Relaxed surfaces of Rb4SnO4 (P-1)

Miller indices refer to the conventional cell with roughly a = 6.8 Å, b = 6.8 Å, c = 10.2 Å, alpha = 79.5°, beta = 71.8°, gamma = 66.9°. A slab's termination, or an adsorbate's site, needn't be the most stable one. Unless it was free, the lattice is the bulk crystal's, which may come from another functional.

A (01-1) slab (24 O, 24 Rb and 6 Sn atoms), relaxed in r2SCAN:
54
Lattice="6.8166 0 0 -0.9093 11.8218 0 0 0 30.2226" pbc="T T F"
Rb 6.247 1.132 8.103
Rb 1.827 9.577 8.096
Rb 2.444 3.966 8.379
O 2.667 6.859 8.396
O 1.892 0.468 8.699
Rb 5.019 8.094 9.172
O 3.82 11.016 9.505
O 4.347 2.392 9.71
Sn 3.432 0.657 9.913
Sn 1.974 6.812 10.242
O 0.72 8.326 10.522
O 1.166 5.058 10.585
Rb -0.452 10.852 10.914
Rb 5.298 4.671 10.984
O 3.595 7.079 11.368
O 2.784 0.49 11.769
Rb 2.91 9.684 12.176
Rb 2.211 3.223 12.289
Rb 5.916 7.657 12.968
Rb 5.281 1.344 13.068
O 5.403 10.496 13.439
O 4.695 4.102 13.693
Rb 2.871 6.224 13.947
Rb 1.738 0.075 14.3
O 0.623 2.758 14.654
Sn 6.201 4.275 14.968
O 0.284 6.026 14.988
O 3.725 8.557 15.235
Sn 4.625 10.308 15.254
O 4.295 0.004 15.569
Rb 3.18 2.686 15.922
Rb 1.138 8.359 16.275
O -0.686 10.482 16.529
O 5.423 4.088 16.784
Rb 6.454 1.418 17.155
Rb 4.909 6.926 17.254
Rb 1.798 11.36 17.933
Rb 1.099 4.899 18.046
O 2.134 2.272 18.453
O 0.415 7.504 18.855
Rb 5.528 9.912 19.239
Rb 4.461 3.731 19.309
O 2.843 9.526 19.637
O 3.29 6.258 19.701
Sn 2.035 7.771 19.98
Sn 1.487 2.104 20.31
O 0.571 0.37 20.513
O 0.189 3.568 20.717
Rb 5.807 6.489 21.051
O 3.026 2.294 21.523
O 1.342 7.724 21.827
Rb 1.566 10.618 21.843
Rb 5.488 1.63 22.119
Rb 2.183 5.006 22.127

A (011) slab (16 O, 16 Rb and 4 Sn atoms), relaxed in r2SCAN:
36
Lattice="6.8166 0 0 0.4944 11.0587 0 0 0 25.6644" pbc="T T F"
Rb 3.487 0.791 8.05
Rb 1.883 6.855 8.371
O 2.683 9.564 8.699
Rb 6.641 2.597 8.843
Rb 5.113 8.371 8.828
O 2.448 3.137 8.884
O 6.544 10.98 9.286
O 4.025 5.911 9.65
Sn 1.25 9.932 10.005
Sn 3.354 4.153 10.296
O 0.509 8.146 10.477
O 4.944 3.177 10.98
Rb 6.338 5.733 11.308
Rb 4.266 0.5 11.402
O 2.046 10.664 11.655
O 2.124 4.502 11.818
Rb 3.036 7.372 11.926
Rb 0.463 2.115 12.344
Rb 6.848 8.944 13.321
Rb 4.275 3.687 13.739
O 5.187 6.557 13.846
O 5.265 0.394 14.01
Rb 3.045 10.559 14.263
Rb 0.973 5.326 14.356
O 2.367 7.882 14.684
O 6.802 2.912 15.187
Sn 3.957 6.906 15.368
Sn 6.061 1.127 15.659
O 3.286 5.148 16.014
O 0.767 0.079 16.378
Rb 2.198 2.688 16.837
O 4.863 7.921 16.78
Rb 0.67 8.462 16.821
O 4.628 1.495 16.965
Rb 5.428 4.204 17.294
Rb 3.824 10.267 17.615

A (110) slab (16 O, 16 Rb and 4 Sn atoms), relaxed in r2SCAN with the first 16 atoms held:
36
Lattice="7.4585 0 0 1.1787 10.0571 0 0 0 26.7353" pbc="T T F"
O 5.335 4.84 11.531
Rb 3.405 6.985 11.573
O 1.104 5.145 11.728
O 6.501 7.729 11.797
Rb 3.219 3.213 12.2
O 1.595 0.674 12.263
Rb 6.946 2.629 12.393
Rb 8.488 8.871 13.366
Rb 5.03 9.514 13.369
Rb 5.393 5.699 14.342
Rb 1.662 5.114 14.535
O 3.286 7.654 14.473
O 5.838 0.599 14.938
O 3.776 3.183 15.007
Rb 1.476 1.343 15.163
O 7.004 3.488 15.204
Rb 1.299 7.966 8.143
Rb 1.451 3.883 9.033
Rb 5.38 3.271 9.129
O 7.13 6.027 9.062
O 7.389 1.468 9.618
O 3.173 8.907 9.641
Rb 5.947 9.452 9.653
O 3.164 1.806 9.764
Sn 1.616 0.665 10.283
Sn 6.895 5.971 11.023
Sn 5.444 2.357 15.712
Sn 3.264 7.663 16.453
O 1.717 6.522 16.972
O 4.95 6.859 17.117
Rb 7.571 8.933 17.083
O 2.886 9.478 17.094
Rb 6.959 5.057 17.606
O 5.209 2.301 17.674
Rb 3.43 4.445 17.702
Rb 3.581 0.362 18.593

A (101) slab (16 O, 16 Rb and 4 Sn atoms), relaxed in r2SCAN:
36
Lattice="6.7868 0 0 0.7987 10.2335 0 0 0 27.0088" pbc="T T F"
Rb 3.982 3.887 8.014
Rb 5.34 9.788 8.878
O 3.009 6.03 9.09
Rb 1.123 1.151 9.324
O 1.016 8.807 9.282
O 6.283 3.498 9.474
Rb 5.785 6.256 9.953
Sn 2.317 7.571 10.09
O 3.71 1.918 10.233
O 3.933 8.497 10.793
Sn 5.325 2.769 11.041
Rb 1.95 4.176 11.008
O 1.319 6.855 11.661
O 6.598 1.503 11.88
Rb 6.467 9.086 12.123
O 4.757 4.182 12.293
Rb 2.514 0.429 12.364
Rb 3.585 6.693 13.223
Rb 6.718 5.737 13.786
Rb 0.205 1.767 14.645
O 5.546 8.248 14.715
Rb 3.837 3.344 14.886
O 2.907 0.694 15.129
O 2.198 5.575 15.347
Rb 1.567 8.253 16.001
Sn 4.979 9.661 15.968
O 6.371 3.932 16.215
O 5.795 0.279 16.775
Sn 1.2 4.859 16.919
Rb 4.518 6.174 17.056
O 4.021 8.932 17.534
Rb 1.596 1.045 17.684
O 2.501 3.623 17.727
O 0.508 6.4 17.918
Rb 4.964 2.642 18.131
Rb 6.322 8.543 18.995
